Relaxed structures from a DFT study of one Cu atom on free-standing monolayer 1H-MoSe2 with O in place of one Se of the upper face

They can include metastable forms and reference structures, such as a clean host or a free molecule. Learned potentials proposed many of the starting structures, and made any amorphous part.

A slab (CuMo27OSe53, net moment 1 μB), relaxed in r2SCAN+rVV10:
82
Lattice="14.8664 8.5831 0 -14.8664 8.5831 0 0 0 17" pbc="T T F"
Se -0.002 0 6.289
Se 1.659 2.85 6.48
Se -4.972 2.87 6.515
Se -1.67 2.855 6.49
Se 4.96 2.866 6.512
Se -9.91 5.721 6.503
Se -6.611 5.727 6.527
Se -3.311 5.714 6.526
Se -0.001 5.722 6.509
Se 3.305 5.716 6.522
Se 6.61 5.727 6.527
Se 9.91 5.722 6.509
Se -11.566 8.597 6.475
Se -8.264 8.588 6.521
Se -4.957 8.584 6.532
Se -1.656 8.577 6.528
Se 1.652 8.581 6.526
Se 4.953 8.583 6.532
Se 8.262 8.593 6.525
Se 11.558 8.601 6.49
Se -6.606 11.445 6.525
Se -3.299 11.445 6.522
Se -0.002 11.436 6.512
Se 3.296 11.445 6.521
Se 6.601 11.444 6.527
Se -1.639 14.303 6.48
Se 1.638 14.3 6.475
Mo -1.55 0.894 8.06
Mo 0.007 3.792 8.144
Mo -11.584 6.688 8.133
Mo -13.303 9.481 8.073
Mo -3.281 15.263 8.144
Mo 0.004 15.362 8.073
Mo -6.615 3.819 8.184
Mo -3.318 3.793 8.165
Mo 3.297 3.792 8.164
Mo 6.606 3.815 8.18
Mo -8.273 6.681 8.176
Mo -4.957 6.674 8.187
Mo -1.65 6.662 8.18
Mo 1.649 6.665 8.177
Mo 4.953 6.672 8.185
Mo 8.271 6.681 8.18
Mo -9.934 9.542 8.163
Mo -6.614 9.539 8.185
Mo -3.302 9.54 8.186
Mo -0.002 9.536 8.181
Mo 3.298 9.541 8.185
Mo 6.607 9.538 8.187
Mo 9.921 9.559 8.166
Mo -4.948 12.404 8.176
Mo -1.636 12.415 8.164
Mo 1.635 12.415 8.163
Mo 4.943 12.407 8.176
O -14.84 8.566 9.168
Se -1.594 2.811 9.841
Se 1.615 2.768 9.791
Se -4.96 2.862 9.844
Se 4.942 2.853 9.83
Se -9.947 5.742 9.819
Se -6.621 5.73 9.84
Se -3.299 5.699 9.836
Se 0.003 5.691 9.823
Se 3.294 5.696 9.833
Se 6.614 5.724 9.839
Se -11.656 8.588 9.784
Se -8.288 8.589 9.832
Se -4.958 8.586 9.843
Se -1.651 8.575 9.839
Se 1.648 8.576 9.838
Se 4.951 8.583 9.843
Se 8.281 8.589 9.836
Se 11.634 8.557 9.84
Se -6.603 11.45 9.838
Se -3.287 11.465 9.833
Se 0 11.459 9.831
Se 3.284 11.465 9.832
Se 6.593 11.452 9.839
Se -4.928 14.317 9.823
Se -1.59 14.382 9.791
Se 1.6 14.382 9.784
Cu -1.085 0.627 10.711

A slab (CuMo27OSe53, net moment 1 μB), relaxed in r2SCAN+rVV10:
82
Lattice="14.8664 8.5831 0 -14.8664 8.5831 0 0 0 17" pbc="T T F"
Se 0.003 0.003 6.105
Se -1.66 2.839 6.316
Se 1.664 2.854 6.298
Se 4.968 2.869 6.34
Se -9.908 5.719 6.327
Se -0.002 5.727 6.327
Se 3.305 5.719 6.345
Se -11.563 8.598 6.298
Se -8.261 8.587 6.345
Se 1.628 14.31 6.316
Se -6.607 5.722 6.351
Se -3.306 5.707 6.353
Se 6.612 5.73 6.37
Se 9.917 5.726 6.4
Se -4.954 8.581 6.366
Se -1.658 8.582 6.359
Se 1.651 8.585 6.351
Se 4.954 8.586 6.366
Se 8.26 8.585 6.371
Se 11.571 8.579 6.375
Se -6.598 11.445 6.37
Se -3.302 11.444 6.371
Se -0.012 11.444 6.356
Se 6.602 11.441 6.359
Se 9.904 11.435 6.357
Se 3.289 11.45 6.352
Se -1.653 14.315 6.374
Mo -1.509 0.902 7.923
Mo 1.562 0.902 7.896
Mo 0.026 15.409 7.923
Mo -6.611 3.819 8.013
Mo -3.294 3.788 8.004
Mo 0.004 3.797 7.96
Mo 3.298 3.795 7.987
Mo 6.605 3.814 8.021
Mo -11.576 6.689 7.959
Mo -8.271 6.678 7.999
Mo -4.955 6.665 8.014
Mo -1.649 6.661 8.004
Mo 1.647 6.666 7.999
Mo 4.943 6.67 8.017
Mo 8.244 6.698 8.038
Mo 11.575 6.683 8.041
Mo -9.932 9.542 7.987
Mo -6.618 9.53 8.017
Mo -3.302 9.535 8.027
Mo 0.001 9.532 8.012
Mo 3.294 9.543 8.013
Mo 6.606 9.54 8.027
Mo 9.902 9.544 8.024
Mo -4.944 12.375 8.038
Mo -1.65 12.387 8.024
Mo 1.633 12.42 8.003
Mo 4.943 12.409 8.003
O 0.037 0.022 8.944
Se -1.594 2.797 9.623
Se 1.618 2.779 9.607
Se -9.941 5.744 9.645
Se 0.003 5.686 9.645
Se -11.651 8.595 9.607
Se 1.624 14.388 9.622
Se 4.934 2.849 9.658
Se -4.953 2.872 9.671
Se -6.62 5.728 9.666
Se -3.293 5.697 9.663
Se 3.284 5.694 9.659
Se 6.585 5.721 9.682
Se 9.857 5.692 9.731
Se -8.294 8.581 9.659
Se -4.962 8.571 9.675
Se -1.645 8.564 9.67
Se 1.649 8.57 9.666
Se 4.941 8.585 9.674
Se 8.258 8.601 9.698
Se 11.659 8.68 9.686
Se -6.62 11.426 9.682
Se -3.289 11.435 9.698
Se 0.01 11.442 9.671
Se 3.287 11.467 9.663
Se 6.593 11.461 9.67
Se -1.52 14.341 9.687
Cu 11.596 6.695 10.895

A slab (CuMo27OSe53, net moment 1 μB), relaxed in r2SCAN+rVV10:
82
Lattice="14.8664 8.5831 0 -14.8664 8.5831 0 0 0 17" pbc="T T F"
Se -0.001 0.013 6.305
Se -4.969 2.873 6.499
Se -1.656 2.863 6.503
Se 1.654 2.863 6.503
Se 4.967 2.873 6.499
Se -9.915 5.732 6.494
Se -6.612 5.735 6.513
Se -3.307 5.73 6.512
Se -0.001 5.716 6.525
Se 3.305 5.73 6.512
Se 6.609 5.735 6.513
Se 9.912 5.732 6.495
Se -11.575 8.613 6.479
Se -8.266 8.599 6.511
Se -4.955 8.593 6.52
Se -1.652 8.582 6.524
Se 1.65 8.582 6.524
Se 4.953 8.593 6.52
Se 8.264 8.599 6.511
Se 11.572 8.613 6.479
Se -0.001 11.442 6.506
Se -6.601 11.453 6.512
Se -3.297 11.451 6.512
Se 3.295 11.451 6.512
Se 6.599 11.453 6.512
Se -1.639 14.307 6.47
Se 1.636 14.307 6.469
Mo -1.564 0.904 8.087
Mo 1.562 0.904 8.087
Mo -3.316 3.811 8.146
Mo 3.314 3.811 8.146
Mo -11.587 6.696 8.129
Mo 11.584 6.696 8.129
Mo -0.001 15.357 8.07
Mo -6.615 3.824 8.167
Mo -0.001 3.794 8.178
Mo 6.613 3.824 8.167
Mo -8.273 6.689 8.164
Mo -4.958 6.682 8.174
Mo -1.654 6.671 8.18
Mo 1.652 6.671 8.18
Mo 4.955 6.682 8.174
Mo 8.271 6.689 8.164
Mo -6.612 9.548 8.172
Mo -3.301 9.548 8.176
Mo -0.001 9.545 8.177
Mo 3.299 9.548 8.176
Mo 6.61 9.548 8.172
Mo -9.932 9.553 8.158
Mo 9.93 9.553 8.158
Mo -4.945 12.414 8.164
Mo -1.638 12.421 8.157
Mo 1.636 12.421 8.157
Mo 4.943 12.414 8.164
O -0.001 17.133 9.165
Se -4.956 2.867 9.821
Se 4.953 2.867 9.821
Se -9.944 5.748 9.809
Se -6.621 5.733 9.824
Se -3.307 5.707 9.828
Se -0.001 5.71 9.834
Se 3.304 5.707 9.829
Se 6.619 5.733 9.824
Se 9.942 5.748 9.809
Se -11.646 8.592 9.789
Se -8.284 8.596 9.821
Se -4.959 8.593 9.831
Se -1.654 8.586 9.834
Se 1.651 8.586 9.835
Se 4.957 8.593 9.832
Se 8.282 8.596 9.821
Se 11.643 8.592 9.789
Se -6.599 11.459 9.826
Se -3.289 11.472 9.823
Se -0.001 11.467 9.824
Se 3.287 11.472 9.823
Se 6.597 11.459 9.825
Se -1.602 14.384 9.781
Se 1.6 14.384 9.781
Se -1.623 2.793 9.858
Se 1.621 2.793 9.858
Cu -0.002 1.21 10.695

A slab (CuMo27OSe53, net moment 1 μB), relaxed in r2SCAN+rVV10:
82
Lattice="14.8664 8.5831 0 -14.8664 8.5831 0 0 0 17" pbc="T T F"
Cu -0.001 15.187 6.147
Se -0.001 0.11 7.151
Se -11.547 8.614 7.449
Se 11.545 8.614 7.449
Se -1.716 14.253 7.413
Se 1.714 14.254 7.413
Se -4.97 2.874 7.514
Se -1.674 2.874 7.465
Se 1.672 2.874 7.465
Se 4.967 2.874 7.514
Se -9.887 5.721 7.5
Se -6.604 5.725 7.535
Se -3.31 5.723 7.528
Se -0.001 5.731 7.506
Se 3.308 5.723 7.528
Se 6.602 5.725 7.535
Se 9.885 5.721 7.5
Se -8.255 8.588 7.527
Se -4.961 8.577 7.541
Se -1.66 8.571 7.53
Se 1.658 8.571 7.53
Se 4.958 8.577 7.541
Se 8.253 8.587 7.527
Se -6.609 11.441 7.533
Se -3.315 11.423 7.515
Se -0.001 11.406 7.486
Se 3.313 11.423 7.515
Se 6.607 11.441 7.533
Mo -1.57 0.906 9.038
Mo 1.567 0.905 9.038
Mo -0.001 15.378 8.998
Mo -0.001 3.791 9.124
Mo -11.567 6.711 9.112
Mo 11.565 6.712 9.113
Mo -1.631 12.383 9.142
Mo 1.629 12.383 9.142
Mo -6.609 3.817 9.189
Mo -3.3 3.798 9.165
Mo 3.298 3.798 9.165
Mo 6.607 3.816 9.189
Mo -8.266 6.678 9.182
Mo -4.954 6.67 9.197
Mo -1.651 6.661 9.182
Mo 1.649 6.66 9.183
Mo 4.952 6.67 9.197
Mo 8.264 6.678 9.182
Mo -9.935 9.546 9.158
Mo -6.613 9.538 9.194
Mo -3.305 9.535 9.19
Mo -0.001 9.53 9.177
Mo 3.303 9.535 9.19
Mo 6.611 9.538 9.194
Mo 9.932 9.546 9.158
Mo -4.947 12.406 9.173
Mo 4.944 12.406 9.173
O -0.001 17.162 10.006
Se -1.579 14.39 10.721
Se 1.577 14.389 10.72
Se -1.611 2.763 10.768
Se 1.609 2.762 10.768
Se 4.939 2.851 10.833
Se -9.957 5.749 10.812
Se -6.618 5.723 10.849
Se -3.293 5.693 10.842
Se -0.001 5.673 10.822
Se 3.291 5.693 10.842
Se 6.616 5.723 10.849
Se 9.954 5.749 10.813
Se -11.67 8.593 10.764
Se -8.294 8.59 10.836
Se -1.648 8.573 10.841
Se 1.646 8.573 10.841
Se 8.291 8.59 10.836
Se 11.668 8.593 10.764
Se 9.925 11.434 10.833
Se -6.597 11.454 10.843
Se -3.279 11.468 10.827
Se -0.001 11.459 10.818
Se 3.277 11.468 10.827
Se 6.595 11.454 10.843
Se -4.957 8.583 10.853
Se 4.955 8.583 10.853

A slab (CuMo27OSe53, net moment 1 μB), relaxed in r2SCAN+rVV10:
82
Lattice="14.8664 8.5831 0 -14.8664 8.5831 0 0 0 17" pbc="T T F"
Cu 13.121 7.576 6.043
Se 0.029 0.018 7.27
Se 11.538 8.614 7.52
Se -1.638 14.27 7.52
Se -4.977 2.876 7.614
Se -1.66 2.869 7.555
Se 1.676 2.853 7.585
Se 4.966 2.868 7.627
Se -9.905 5.723 7.612
Se -6.612 5.728 7.639
Se -3.308 5.719 7.629
Se 0.003 5.728 7.613
Se 3.307 5.718 7.636
Se 6.602 5.725 7.637
Se 9.892 5.712 7.588
Se -11.558 8.609 7.584
Se -8.261 8.588 7.636
Se -4.959 8.578 7.646
Se -1.655 8.575 7.638
Se 1.654 8.576 7.639
Se 4.948 8.583 7.646
Se 8.242 8.593 7.624
Se -6.608 11.439 7.637
Se -3.304 11.425 7.624
Se 0.002 11.419 7.614
Se 3.298 11.442 7.629
Se 6.598 11.446 7.639
Se 1.654 14.295 7.555
Mo -1.55 0.894 9.114
Mo -0.002 15.378 9.114
Mo 1.563 0.903 9.189
Mo 0.002 3.786 9.231
Mo -11.587 6.693 9.231
Mo 11.583 6.688 9.19
Mo -6.613 3.819 9.293
Mo -3.298 3.786 9.259
Mo 3.301 3.796 9.278
Mo 6.609 3.816 9.294
Mo -8.273 6.681 9.29
Mo -4.956 6.667 9.299
Mo -1.649 6.66 9.286
Mo 1.649 6.662 9.291
Mo 4.952 6.673 9.301
Mo 8.271 6.684 9.275
Mo -9.93 9.545 9.278
Mo -6.612 9.536 9.3
Mo -3.303 9.533 9.298
Mo 0 9.531 9.293
Mo 3.295 9.542 9.299
Mo 6.604 9.54 9.298
Mo 9.913 9.551 9.27
Mo -4.943 12.405 9.275
Mo -1.638 12.393 9.27
Mo 1.629 12.417 9.259
Mo 4.942 12.409 9.286
O -0.001 0 10.139
Se 11.67 8.589 10.842
Se -1.594 14.396 10.842
Se -1.61 2.747 10.859
Se 1.61 2.775 10.893
Se -4.942 2.852 10.936
Se 4.945 2.856 10.946
Se -3.292 5.682 10.938
Se -0.003 5.671 10.926
Se 3.294 5.696 10.949
Se 6.624 5.729 10.947
Se 9.964 5.753 10.902
Se -11.658 8.59 10.893
Se -8.287 8.589 10.949
Se -1.65 8.569 10.95
Se 8.284 8.588 10.94
Se -6.593 11.456 10.947
Se -3.287 11.465 10.939
Se -0.001 11.461 10.936
Se 3.274 11.475 10.938
Se 6.595 11.454 10.95
Se 4.909 14.33 10.926
Se 1.573 14.399 10.858
Se -6.619 5.724 10.953
Se -4.956 8.578 10.957
Se 1.647 8.573 10.953
Se 4.951 8.586 10.957

A slab (CuMo27OSe53, net moment 1 μB), relaxed in r2SCAN+rVV10:
82
Lattice="14.8664 8.5831 0 -14.8664 8.5831 0 0 0 17" pbc="T T F"
Cu -0.001 2.014 6.043
Se -0.001 17.13 7.267
Se -1.692 2.864 7.518
Se 1.689 2.865 7.518
Se -6.614 5.726 7.638
Se -3.321 5.729 7.624
Se -0.001 5.742 7.587
Se 3.319 5.729 7.623
Se 6.612 5.726 7.638
Se -11.553 8.583 7.553
Se -8.26 8.586 7.629
Se -4.96 8.586 7.646
Se -1.658 8.584 7.637
Se 1.656 8.584 7.637
Se 4.958 8.586 7.646
Se 8.258 8.586 7.629
Se 11.551 8.583 7.554
Se -6.601 11.442 7.639
Se -3.3 11.441 7.636
Se -0.001 11.429 7.626
Se 3.298 11.441 7.636
Se 6.599 11.442 7.639
Se -9.889 11.453 7.614
Se 9.887 11.453 7.614
Se -4.96 14.297 7.612
Se -1.634 14.285 7.583
Se 1.631 14.285 7.584
Se 4.957 14.297 7.612
Mo 1.548 0.893 9.113
Mo 13.317 9.476 9.113
Mo -0.001 3.788 9.189
Mo -3.278 15.268 9.23
Mo 3.276 15.268 9.23
Mo -0.001 15.359 9.187
Mo -3.315 3.803 9.269
Mo 3.313 3.803 9.27
Mo -8.276 6.679 9.286
Mo -4.96 6.674 9.297
Mo -1.654 6.659 9.275
Mo 1.651 6.659 9.275
Mo 4.958 6.674 9.297
Mo 8.274 6.679 9.285
Mo -9.94 9.544 9.259
Mo -6.617 9.539 9.299
Mo -3.303 9.538 9.3
Mo -0.001 9.531 9.293
Mo 3.301 9.538 9.3
Mo 6.614 9.538 9.299
Mo 9.938 9.544 9.259
Mo -8.255 12.398 9.293
Mo -4.946 12.404 9.29
Mo -1.637 12.407 9.277
Mo 1.635 12.407 9.277
Mo 4.944 12.404 9.29
Mo 8.252 12.398 9.293
O 14.865 8.582 10.135
Se -1.604 2.762 10.841
Se 1.601 2.762 10.841
Se 4.939 2.851 10.935
Se -9.956 5.747 10.926
Se -6.623 5.725 10.95
Se -3.296 5.694 10.939
Se -0.001 5.658 10.901
Se 3.294 5.694 10.939
Se 6.62 5.725 10.95
Se 9.954 5.747 10.926
Se -11.685 8.601 10.857
Se -8.301 8.59 10.938
Se -1.65 8.563 10.946
Se 1.648 8.563 10.946
Se 8.299 8.59 10.938
Se 11.682 8.601 10.857
Se 9.925 11.434 10.935
Se -3.286 11.463 10.949
Se -0.001 11.453 10.945
Se 3.284 11.463 10.949
Se -1.599 14.382 10.892
Se 1.597 14.382 10.892
Se -4.961 8.583 10.957
Se 4.959 8.583 10.957
Se -6.602 11.451 10.953
Se 6.599 11.451 10.953

A slab (CuMo27OSe53, net moment 1 μB), relaxed in r2SCAN+rVV10:
82
Lattice="14.8664 8.5831 0 -14.8664 8.5831 0 0 0 17" pbc="T T F"
Se -0.001 17.146 5.986
Se -1.661 2.84 6.181
Se 1.659 2.84 6.181
Se -4.965 2.867 6.211
Se 4.963 2.867 6.211
Se -9.905 5.721 6.21
Se -6.605 5.727 6.228
Se -3.305 5.713 6.223
Se -0.001 5.719 6.207
Se 3.303 5.713 6.223
Se 6.603 5.727 6.228
Se 9.903 5.722 6.21
Se -11.566 8.599 6.179
Se -8.257 8.59 6.224
Se -4.947 8.589 6.242
Se -1.655 8.578 6.235
Se 1.653 8.577 6.235
Se 4.945 8.589 6.242
Se 8.255 8.59 6.224
Se 11.564 8.599 6.179
Se -6.597 11.448 6.235
Se 6.595 11.448 6.235
Se -1.632 14.3 6.224
Se 1.63 14.3 6.224
Se -0.001 11.444 6.261
Se -3.283 11.456 6.255
Se 3.281 11.456 6.255
Mo -0.001 3.785 7.837
Mo -11.562 6.701 7.836
Mo 11.56 6.701 7.836
Mo -13.317 9.474 7.78
Mo 13.315 9.474 7.78
Mo -0.001 15.383 7.822
Mo -6.608 3.817 7.883
Mo -3.297 3.788 7.865
Mo 3.295 3.788 7.865
Mo 6.606 3.817 7.883
Mo -8.264 6.681 7.879
Mo -4.951 6.669 7.889
Mo -1.651 6.655 7.88
Mo 1.649 6.655 7.88
Mo 4.949 6.669 7.889
Mo 8.262 6.681 7.879
Mo -9.93 9.548 7.864
Mo -6.61 9.54 7.891
Mo -3.296 9.54 7.904
Mo -0.001 9.513 7.887
Mo 3.293 9.54 7.904
Mo 6.608 9.54 7.891
Mo 9.928 9.548 7.864
Mo -4.948 12.412 7.893
Mo -1.635 12.418 7.919
Mo 1.633 12.418 7.919
Mo 4.946 12.412 7.893
O -0.001 0.013 8.815
Se -1.612 2.77 9.487
Se 1.61 2.77 9.487
Se -4.944 2.855 9.532
Se 4.942 2.855 9.532
Se -6.612 5.725 9.542
Se -3.295 5.688 9.536
Se -0.001 5.673 9.523
Se 3.293 5.688 9.536
Se 6.61 5.724 9.542
Se -9.93 5.751 9.531
Se 9.928 5.751 9.531
Se -11.646 8.605 9.489
Se -8.284 8.591 9.535
Se -4.957 8.579 9.55
Se 4.955 8.579 9.55
Se 8.282 8.591 9.535
Se 11.644 8.605 9.489
Se -6.607 11.452 9.545
Se 6.605 11.452 9.545
Se -1.652 8.556 9.551
Se 1.65 8.555 9.551
Se -0.001 11.437 9.605
Se -3.301 11.461 9.563
Se 3.299 11.461 9.563
Se -1.616 14.407 9.551
Se 1.615 14.407 9.551
Cu -0.001 13.363 11.014

A slab (CuMo27OSe53, net moment 1 μB), relaxed in r2SCAN+rVV10:
82
Lattice="14.8664 8.5831 0 -14.8664 8.5831 0 0 0 17" pbc="T T F"
Se 0.237 0.219 6.623
Se -1.962 13.868 6.56
Cu -1.493 16.007 6.592
Se 11.461 8.681 6.864
Se -1.643 2.929 6.956
Se 1.733 2.919 7.035
Se 0.04 11.37 7.021
Se -5.051 14.241 6.98
Se 1.667 14.298 7.003
Se -4.98 2.897 7.05
Se -9.887 5.717 7.08
Se -6.611 5.723 7.111
Se -3.307 5.729 7.089
Se 0.022 5.744 7.069
Se 3.329 5.727 7.107
Se 6.59 5.706 7.098
Se -4.971 8.546 7.12
Se -11.495 8.603 7.054
Se -8.25 8.574 7.12
Se -1.653 8.551 7.092
Se 1.676 8.561 7.094
Se 4.96 8.574 7.105
Se 8.225 8.583 7.056
Se -3.362 11.319 7.056
Se -9.886 11.444 7.107
Se -6.634 11.399 7.095
Se 3.327 11.429 7.074
Se 6.606 11.443 7.097
Mo -1.525 0.953 8.471
Mo -3.32 15.216 8.493
Mo 1.612 0.957 8.608
Mo -1.644 12.338 8.607
Mo 0.121 15.452 8.589
Mo -3.283 3.786 8.696
Mo 0.021 3.798 8.673
Mo -1.638 6.65 8.747
Mo -11.566 6.678 8.698
Mo 8.269 6.671 8.711
Mo 0.01 9.514 8.732
Mo 6.616 9.533 8.75
Mo 9.92 9.546 8.667
Mo -4.963 12.373 8.701
Mo 1.639 12.396 8.68
Mo 4.952 12.402 8.748
Mo 3.328 3.814 8.757
Mo -4.953 6.649 8.775
Mo -8.264 6.667 8.771
Mo 1.666 6.662 8.758
Mo 4.966 6.674 8.772
Mo -9.907 9.542 8.763
Mo -6.607 9.518 8.783
Mo -3.306 9.487 8.764
Mo 3.311 9.536 8.755
Mo -8.248 12.389 8.768
Mo 8.263 12.392 8.751
O 0.017 0.084 9.528
Se -1.574 14.379 10.107
Se 11.709 8.541 10.155
Se -1.596 2.725 10.274
Se 1.624 2.789 10.349
Se -11.662 8.593 10.347
Se -3.262 11.464 10.347
Se -0.019 11.469 10.334
Se -4.865 14.33 10.291
Se 1.591 14.371 10.325
Se -6.61 5.698 10.429
Se -3.277 5.66 10.398
Se 0.009 5.664 10.386
Se 3.31 5.71 10.428
Se 6.648 5.73 10.411
Se -8.276 8.573 10.437
Se -4.947 8.557 10.44
Se -1.63 8.557 10.411
Se 1.655 8.579 10.409
Se 4.968 8.592 10.42
Se 8.32 8.581 10.368
Se -9.904 11.44 10.43
Se -6.577 11.449 10.417
Se 6.606 11.441 10.409
Se 9.951 11.405 10.366
Se 3.268 11.471 10.386
Se 4.916 14.314 10.401

A slab (CuMo27OSe53, net moment 1 μB), relaxed in r2SCAN+rVV10:
82
Lattice="14.8664 8.5831 0 -14.8664 8.5831 0 0 0 17" pbc="T T F"
Cu -0.001 13.311 6.063
Se -0.001 0.018 7.321
Se -0.001 11.412 7.543
Se -1.66 14.317 7.501
Se 1.658 14.317 7.501
Se -4.965 2.868 7.607
Se -1.664 2.851 7.566
Se 1.662 2.851 7.566
Se 4.963 2.867 7.607
Se -9.892 5.728 7.591
Se -6.603 5.725 7.623
Se -3.307 5.712 7.618
Se -0.001 5.719 7.6
Se 3.305 5.712 7.618
Se 6.601 5.725 7.623
Se 9.89 5.728 7.591
Se -11.555 8.606 7.562
Se -8.259 8.59 7.618
Se -4.957 8.579 7.626
Se -1.657 8.563 7.615
Se 1.654 8.563 7.615
Se 4.955 8.579 7.626
Se 8.257 8.589 7.618
Se 11.553 8.606 7.562
Se -6.61 11.444 7.619
Se -3.314 11.438 7.59
Se 3.312 11.438 7.59
Se 6.608 11.444 7.619
Mo -13.319 9.471 9.145
Mo 13.317 9.471 9.145
Mo -0.001 15.38 9.107
Mo -0.001 3.785 9.225
Mo -11.563 6.7 9.228
Mo 11.561 6.7 9.228
Mo -1.636 12.419 9.206
Mo 1.634 12.419 9.206
Mo -6.608 3.816 9.278
Mo -3.298 3.787 9.259
Mo 3.296 3.787 9.259
Mo 6.605 3.816 9.278
Mo -8.264 6.681 9.272
Mo -4.951 6.669 9.283
Mo -1.651 6.656 9.273
Mo 1.649 6.655 9.273
Mo 4.949 6.669 9.283
Mo 8.262 6.681 9.272
Mo -9.932 9.547 9.258
Mo -6.611 9.539 9.28
Mo -3.296 9.54 9.269
Mo -0.001 9.514 9.277
Mo 3.294 9.54 9.269
Mo 6.609 9.539 9.28
Mo 9.93 9.547 9.258
Mo -4.948 12.412 9.259
Mo 4.945 12.411 9.259
O -0.001 17.152 10.152
Se -1.588 14.386 10.831
Se 1.586 14.385 10.83
Se -1.609 2.758 10.869
Se 1.607 2.758 10.869
Se -4.943 2.853 10.928
Se 4.941 2.853 10.928
Se -9.944 5.743 10.912
Se -6.613 5.725 10.937
Se -3.293 5.689 10.931
Se -0.001 5.673 10.915
Se 3.291 5.689 10.93
Se 6.611 5.725 10.936
Se 9.941 5.743 10.912
Se -11.663 8.594 10.871
Se -8.285 8.591 10.928
Se -4.948 8.588 10.933
Se -1.651 8.571 10.931
Se 1.649 8.571 10.931
Se 4.946 8.588 10.933
Se 8.283 8.59 10.928
Se 11.66 8.594 10.871
Se -6.594 11.455 10.929
Se -3.27 11.478 10.899
Se -0.001 11.471 10.881
Se 3.268 11.478 10.899
Se 6.592 11.455 10.929
